Relaxed crystal structures

SbI3 (P21/c), relaxed in r2SCAN+D4:
{"group": "P2_1/c", "cell": {"a": 7.398, "b": 11.113, "c": 8.786, "beta": 109.6}, "sites": [["Sb", "4e", 0.0456, 0.1686, 0.1791], ["I", "4e", 0.219, 0.5925, 0.1781], ["I", "4e", 0.2241, 0.5557, 0.6991], ["I", "4e", 0.3368, 0.2465, 0.9572]]}

SbH3 (P213), relaxed in r2SCAN+D4:
{"group": "P2_13", "cell": {"a": 6.577}, "sites": [["Sb", "4a", 0.2695, 0.2695, 0.2695], ["H", "12b", 0.5119, 0.3439, 0.2089]]}

SbCl5 (C2/m), relaxed in r2SCAN+D4:
{"group": "C2/m", "cell": {"a": 6.277, "b": 18.054, "c": 6.218, "beta": 107.34}, "sites": [["Sb", "4g", 0, 0.1103, 0], ["Cl", "4i", 0.2232, 0, 0.2292], ["Cl", "8j", 0.2394, 0.1914, 0.248], ["Cl", "8j", 0.2334, 0.0992, 0.7723]]}

SbCl5 (P63/mmc), relaxed in PBE+D3:
{"group": "P6_3/mmc", "cell": {"a": 7.442, "c": 7.94}, "sites": [["Sb", "2c", "1/3", "2/3", 0.25], ["Cl", "4f", "1/3", "2/3", 0.5492], ["Cl", "6h", 0.1528, 0.3056, 0.25]]}

SbCl5 (C2/m), relaxed in PBE+D3:
{"group": "C2/m", "cell": {"a": 6.286, "b": 18.125, "c": 6.23, "beta": 107.03}, "sites": [["Sb", "4g", 0, 0.1105, 0], ["Cl", "4i", 0.2244, 0, 0.2304], ["Cl", "8j", 0.2401, 0.1919, 0.2488], ["Cl", "8j", 0.2354, 0.0992, 0.7704]]}

C2SbH7 (Pmn21), relaxed in r2SCAN+D4:
{"group": "Pmn2_1", "cell": {"a": 7.275, "b": 7.564, "c": 4.567}, "sites": [["Sb", "2a", 0, 0.0939, 0], ["H", "2a", 0, 0.1235, 0.3747], ["C", "4b", 0.2187, 0.2832, -0.0684], ["H", "4b", 0.2445, 0.2943, 0.6976], ["H", "4b", 0.3427, 0.237, 0.0404], ["H", "4b", 0.1783, 0.4111, 0.0199]]}
